Relaxed surfaces of Pb2La15Ga2Al13O48 (R3)

Miller indices refer to the conventional cell with roughly a = 10.8 Å, c = 26.4 Å. A slab's termination, or an adsorbate's site, needn't be the most stable one. Unless it was free, the lattice is the bulk crystal's, which may come from another functional.

A (10-14) slab (26 Al, 4 Ga, 30 La, 96 O and 4 Pb atoms), relaxed in r2SCAN with the first 64 atoms held:
160
Lattice="10.8733 0 0 0 15.3432 0 0 0 26.3514" pbc="T T F"
O 2.97 1.754 11.746
La 0 1.723 11.765
La 5.438 1.764 11.809
Al 2.763 3.669 11.796
Al 8.128 3.695 11.778
La 5.437 5.58 11.796
O 7.907 5.613 11.767
La 0.03 5.723 11.751
Al 2.718 7.521 11.826
Al 8.156 7.52 11.826
O 2.949 9.445 11.773
La 0 13.243 11.841
O 7.93 13.26 11.784
Al 2.72 15.197 11.825
Al 8.159 15.189 11.83
O 8.387 1.776 11.87
O 2.521 5.578 11.876
La 5.429 9.357 11.904
O 8.306 9.42 11.88
Pb 0 9.475 11.88
Al 8.187 11.338 11.867
Al 2.67 11.362 11.85
O 2.474 13.295 11.895
La 5.437 13.311 11.88
O 9.611 3.953 12.886
O 4.239 3.809 13.034
O 4.201 11.477 13.037
O 1.258 0.034 13.093
O 6.744 7.617 13.086
O 1.323 7.656 13.119
O 9.609 11.531 13.1
O 6.734 15.304 13.059
O 3.982 7.408 13.232
O 3.963 15.054 13.235
O 1.653 3.398 13.275
O 6.936 3.571 13.286
O 9.431 7.311 13.272
O 1.482 11.223 13.316
O 9.42 14.948 13.256
O 6.937 11.223 13.351
O 5.289 1.784 14.448
O 10.482 1.609 14.532
Pb 0 3.66 14.522
Al 5.436 3.666 14.533
La 2.817 5.635 14.519
O 5.584 5.555 14.534
La 8.063 5.645 14.511
O 0.359 5.716 14.549
Ga 5.437 7.507 14.539
Al 0.017 7.554 14.525
La 2.689 9.431 14.519
La 8.184 9.432 14.519
O 5.244 9.457 14.533
Al 0 11.335 14.528
Al 5.431 11.339 14.535
O 0.226 13.243 14.534
La 2.71 13.245 14.522
O 5.613 13.215 14.527
La 8.162 13.243 14.523
Al 10.855 15.121 14.53
Ga 5.437 15.175 14.533
La 2.827 1.674 14.595
La 8.017 1.716 14.565
O 10.656 9.43 14.575
O 7.429 11.318 7.921
O 1.678 3.653 8.136
O 7.098 3.662 8.126
O 3.679 7.44 8.135
O 9.109 7.511 8.05
O 1.737 11.333 8.146
O 3.675 15.206 8.142
O 9.122 15.21 8.056
Pb 5.6 11.388 8.879
O 5.726 13.531 8.929
La 2.674 5.603 9.048
O 5.275 9.304 9.025
O 10.817 9.497 8.991
La 2.715 1.814 9.067
O 5.309 1.804 9.091
La 8.147 1.828 9.056
O 10.779 1.836 9.112
O 0.073 5.57 9.08
O 5.515 5.596 9.102
La 8.117 5.637 9.061
Ga 10.665 7.525 9.123
La 2.654 9.419 9.109
O 0.079 13.261 9.052
La 2.595 13.347 9.067
La 8.241 13.367 9.127
Ga 10.661 15.227 9.131
Al 0.211 3.696 9.226
Al 5.643 3.687 9.209
Al 5.166 7.435 9.205
La 8.282 9.416 9.174
Al 0.24 11.342 9.222
Al 5.176 15.281 9.192
O 9.365 3.772 10.146
O 3.967 3.793 10.206
O 1.493 7.533 10.209
O 6.854 7.617 10.205
O 9.435 11.46 10.217
O 3.898 11.586 10.199
O 1.472 15.301 10.248
O 6.902 0.033 10.256
O 1.203 3.603 10.741
O 6.642 3.562 10.704
O 4.197 7.39 10.714
O 9.558 7.399 10.654
O 6.687 11.2 10.718
O 1.254 11.341 10.698
O 4.213 15.029 10.694
O 9.626 15.073 10.71
O 3.876 3.751 15.597
O 9.116 3.8 15.585
O 6.996 7.593 15.628
O 1.489 7.696 15.644
O 3.91 11.419 15.594
O 9.379 11.419 15.619
O 6.997 15.188 15.628
O 1.461 15.287 15.637
O 9.635 7.371 16.15
O 1.246 11.227 16.116
O 6.681 11.217 16.14
O 4.106 15.027 16.084
O 6.621 3.593 16.17
O 4.162 7.413 16.165
O 9.637 15.01 16.173
O 1.206 3.511 16.361
Al 2.932 3.66 17.142
O 2.562 5.6 17.144
Al 2.472 7.521 17.124
Al 2.947 11.342 17.113
Al 8.379 11.321 17.116
Al 7.935 15.144 17.149
Al 2.477 15.152 17.125
O 2.814 1.703 17.236
O 8.3 1.696 17.206
Al 8.289 3.655 17.165
Al 7.923 7.5 17.155
O 2.809 9.418 17.246
O 8.262 9.387 17.225
O 2.59 13.217 17.219
O 8.085 13.178 17.204
La 5.431 5.551 17.341
O 8.027 5.58 17.281
La 5.403 9.418 17.298
La 10.852 9.4 17.279
La 0.011 13.193 17.293
La 5.486 13.261 17.298
La 10.801 1.641 17.41
La 10.872 5.601 17.399
Pb 5.348 1.75 17.595
O 9.78 3.69 18.196
O 1.027 7.524 18.243
O 6.442 7.546 18.211
O 9.85 11.329 18.206
O 4.413 11.37 18.19
O 1.032 15.163 18.245
O 4.267 3.842 18.306
O 6.555 15.035 18.284

A (11-20) slab (26 Al, 4 Ga, 30 La, 96 O and 4 Pb atoms), relaxed in r2SCAN with the first 64 atoms held:
160
Lattice="10.8252 0 0 -0.0964 15.3429 0 0 0 26.4201" pbc="T T F"
O 2.616 1.907 11.61
O 2.594 9.598 11.631
O 8.104 9.601 11.63
O 8.163 1.901 11.711
La 5.465 1.844 11.753
La 10.801 1.93 11.833
Al 2.654 3.822 11.817
Al 8.137 3.82 11.83
La 5.364 5.804 11.763
Al 2.707 0.007 11.86
Al 8.121 0.001 11.86
La 10.781 5.742 11.855
Al 2.659 7.674 11.862
Al 8.076 7.671 11.858
La 5.34 9.601 11.891
Al 2.66 11.515 11.91
Al 8 11.519 11.889
La 5.319 13.415 11.87
La -0.026 9.558 12
La 10.721 13.486 11.953
O 2.722 5.732 12.059
O 8.043 5.741 12.087
O 2.692 13.449 12.106
O 7.977 13.437 12.109
O 4.134 3.561 12.927
O 1.284 0.138 13.099
O 9.622 3.714 13.08
O 1.215 7.717 13.08
O 6.647 7.894 13.118
O 4.126 11.385 13.098
O 9.509 11.404 13.081
O 6.677 0.176 13.163
O 9.38 0.106 13.273
O 3.974 0.195 13.322
O 7.024 3.595 13.316
O 3.951 7.817 13.257
O 9.305 7.793 13.283
O 6.8 11.35 13.344
O 1.373 11.44 13.336
O 1.476 3.704 13.351
O 5.394 5.886 14.221
O 10.785 5.713 14.403
O -0.081 13.397 14.433
O 5.331 13.413 14.354
La 2.595 5.875 14.55
Ga 0.008 0.006 14.58
La 8.186 1.839 14.587
La 2.635 1.876 14.58
Al -0.02 3.837 14.585
Pb 5.38 3.83 14.58
La 8.138 5.793 14.58
Ga -0.046 7.673 14.58
Al 5.358 7.724 14.563
Pb 2.701 9.629 14.58
La 8.043 9.589 14.579
Al -0.07 11.508 14.581
Al 5.337 11.505 14.58
La 2.639 13.396 14.58
La 8.006 13.405 14.58
Al 5.315 15.291 14.598
O 10.682 9.625 14.727
O -0.01 1.955 14.773
O 5.396 9.601 14.797
O 5.402 1.779 14.971
O 1.984 11.498 7.877
O 3.616 0.036 8.118
O 3.605 7.701 8.099
Pb 10.687 11.51 8.063
O 7.152 3.651 8.224
O 1.648 3.824 8.158
O 9.061 7.672 8.2
O 7.042 11.502 8.234
O 8.956 0.429 8.275
O 10.72 13.841 8.591
O 5.466 5.667 8.935
O 10.718 5.702 9.048
La 2.658 5.758 9.022
La 2.656 1.899 9.112
La 8.116 5.808 9.051
Ga 5.15 7.691 9.147
O 5.405 13.411 9.073
La 8.027 13.406 9.134
Ga 5.058 15.273 9.147
O 5.464 1.939 9.214
Pb 7.944 1.96 9.226
Al 0.198 3.849 9.239
O 0.102 9.368 9.203
La 2.574 9.639 9.185
O 5.404 9.624 9.247
La 8.089 9.645 9.2
La 2.488 13.381 9.172
Al 10.576 0.127 9.268
O 0.121 1.934 9.279
Al 5.605 3.852 9.275
Al 10.568 7.589 9.282
Al 5.552 11.53 9.289
O 9.299 3.813 10.228
O 3.93 3.912 10.183
O 6.913 0.01 10.331
O 1.419 7.425 10.326
O 6.851 7.535 10.294
O 3.92 11.59 10.271
O 9.109 11.737 10.335
O 1.335 15.227 10.355
O 4.137 7.558 10.734
O 1.235 11.761 10.707
O 6.589 3.908 10.79
O 1.159 3.968 10.762
O 9.556 7.515 10.769
O 6.487 11.596 10.825
O 9.512 15.206 10.757
O 4.107 15.269 10.776
O 9.234 3.921 15.644
O 3.62 3.998 15.641
O 6.842 7.531 15.677
O 9.248 11.611 15.667
O 3.884 11.662 15.713
O 1.465 15.24 15.681
O 6.816 15.169 15.693
O 1.428 7.523 15.75
O 4.132 7.527 16.21
O 9.488 7.591 16.217
O 1.161 11.583 16.23
O 6.59 11.618 16.172
O 9.463 15.278 16.236
O 1.126 3.924 16.292
O 4.081 15.189 16.251
O 6.583 3.969 16.429
O 2.687 1.903 17.2
O 8.078 1.906 17.18
Al 2.816 3.884 17.235
Al 8.316 3.875 17.207
Al 7.825 7.645 17.182
Al 2.428 7.669 17.224
O 8.019 9.596 17.174
Al 2.849 11.518 17.19
Al 8.264 11.53 17.169
Al 2.392 15.277 17.209
Al 7.79 15.284 17.196
La -0.048 9.6 17.294
O 2.67 9.576 17.304
La 5.325 9.602 17.302
La 10.799 1.91 17.366
O 8.11 5.776 17.431
O 2.589 13.397 17.442
La 5.326 13.385 17.423
O 8.042 13.409 17.418
La 10.736 13.4 17.402
La 5.374 1.856 17.463
O 2.648 5.774 17.494
La 10.768 5.789 17.459
La 5.321 5.809 17.57
O 1.017 0.024 18.275
O 6.453 0.013 18.319
O 4.296 3.793 18.278
O 9.75 3.785 18.292
O 0.942 7.725 18.301
O 6.381 7.719 18.3
O 4.327 11.472 18.283
O 9.724 11.453 18.258

A (01-12) slab (26 Al, 4 Ga, 30 La, 96 O and 4 Pb atoms), relaxed in r2SCAN with the first 59 atoms held:
160
Lattice="10.8252 0 0 0 10.8733 0 0 0 30.8999" pbc="T T F"
O 9.639 3.974 12.035
O 4.245 9.457 11.989
O 6.948 9.615 12.009
O 5.519 0.391 13.592
La 2.735 0.007 13.653
La 8.286 0 13.689
O 2.866 2.488 13.74
O 8.182 2.487 13.743
La 0.12 2.748 13.743
La 5.487 2.857 13.7
La 8.243 5.435 13.73
O 0.065 5.654 13.742
O 8.306 7.903 13.72
O 2.759 8.004 13.715
La 5.457 8.047 13.657
La 0.121 8.126 13.743
O 0.106 0.193 13.769
Pb 2.759 5.437 13.771
O 5.604 5.584 13.767
O 6.787 9.22 15.374
O 3.897 9.609 15.408
O 6.777 3.937 15.546
O 1.335 3.955 15.527
O 9.486 4.201 15.491
O 1.3 9.373 15.527
O 9.446 9.644 15.518
Pb 5.542 0 15.643
O 4.088 4.193 15.582
Al 0.124 5.437 15.647
Al 5.531 5.437 15.649
Al 2.784 8.123 15.633
Al 8.268 8.11 15.635
Al 0.116 0.005 15.65
Al 8.286 2.746 15.661
Al 2.801 2.767 15.657
O 1.615 1.235 15.779
O 9.766 1.517 15.771
O 7.03 6.635 15.783
O 1.553 6.701 15.833
O 4.315 6.943 15.775
O 9.713 6.899 15.811
O 7.18 1.263 15.925
O 4.258 1.623 15.915
O 5.542 5.29 17.539
La 2.822 5.436 17.538
La 8.28 5.437 17.546
O 8.2 8.353 17.545
O 0.137 10.697 17.527
La 2.784 0 17.606
La 0.141 2.726 17.557
La 5.565 2.81 17.628
O 2.768 2.962 17.59
O 8.309 2.966 17.579
O 0.13 5.21 17.555
La 0.14 8.148 17.555
La 5.558 8.056 17.618
O 2.879 8.38 17.555
O 5.528 10.514 17.699
La 8.326 10.843 17.688
Pb 0.082 5.599 7.36
O 6.984 4.036 7.937
O 4.004 4.059 7.934
O 6.818 9.493 7.941
O 4.157 9.512 7.951
O 1.442 9.644 8.009
O 9.52 9.667 8.021
Al 0.075 0.108 8.071
O 1.45 1.594 8.052
O 9.56 1.597 8.056
Al 5.483 5.395 8.09
O 1.573 6.96 8.138
O 9.424 6.981 8.112
Al 2.862 8.25 8.122
Al 8.124 8.255 8.119
Al 3.014 2.541 8.165
Al 7.991 2.534 8.177
O 4.176 6.787 8.176
O 6.817 6.777 8.163
Al 5.501 10.781 8.168
O 6.807 1.246 8.263
O 4.214 1.264 8.253
O 0.063 5.049 9.659
La 0.074 8.203 9.767
La 5.486 2.704 9.937
O 2.716 2.949 9.907
O 8.31 2.966 9.915
O 5.515 5.199 9.891
La 2.795 5.492 9.891
La 8.161 5.492 9.851
La 5.485 8.126 9.852
La 2.781 10.836 9.868
La 8.192 10.828 9.897
O 0.099 10.867 9.891
La 0.08 2.661 9.978
O 8.17 8.349 9.961
O 2.838 8.363 9.956
O 5.519 10.598 9.976
O 4.057 1.293 11.596
O 6.792 1.46 11.592
O 9.499 6.66 11.603
O 4.076 6.768 11.649
O 1.324 6.857 11.565
O 9.442 1.294 11.725
O 6.811 6.895 11.695
Ga 0.089 0 11.827
Al 5.508 0.004 11.779
O 1.398 1.472 11.756
Al 2.793 2.736 11.828
Al 8.211 2.719 11.838
Al 0.092 5.43 11.835
Ga 5.496 5.43 11.819
Al 2.784 8.142 11.817
Al 8.224 8.141 11.831
O 4.225 3.945 11.902
O 1.466 4.134 11.913
O 9.636 9.394 11.944
O 1.54 9.566 11.928
O 6.97 4.122 11.96
O 4.117 1.234 19.267
O 1.459 1.453 19.311
O 6.75 1.464 19.288
O 4.094 6.744 19.339
O 9.529 6.711 19.254
O 1.403 6.914 19.269
O 9.422 1.22 19.446
O 6.82 6.958 19.353
Al 2.821 2.733 19.501
Al 8.281 2.742 19.514
Al 0.151 5.434 19.463
Al 8.301 8.144 19.496
Al 2.868 8.151 19.482
O 1.651 9.596 19.548
Al 5.573 10.836 19.543
Ga 0.166 0.047 19.559
O 4.311 3.922 19.633
O 7.026 4.164 19.601
Ga 5.56 5.438 19.559
O 9.747 9.341 19.555
O 9.727 3.977 19.703
O 1.626 4.214 19.718
O 4.329 9.364 19.703
O 7.037 9.614 19.703
La 2.852 0.047 21.224
La 5.556 2.546 21.237
La 0.173 8.111 21.206
O 0.116 5.824 21.295
La 5.806 8.145 21.258
O 5.352 0.22 21.426
O 3.017 2.324 21.356
O 7.993 2.473 21.368
La 8.389 5.355 21.408
La 2.894 5.553 21.432
O 8.261 7.824 21.405
O 2.68 7.998 21.43
O 0.266 0.082 21.518
Pb 8.574 0.248 21.464
O 5.558 5.752 21.519
La 0.357 3.19 21.853
O 9.423 4.099 22.916
O 1.908 4.33 22.934
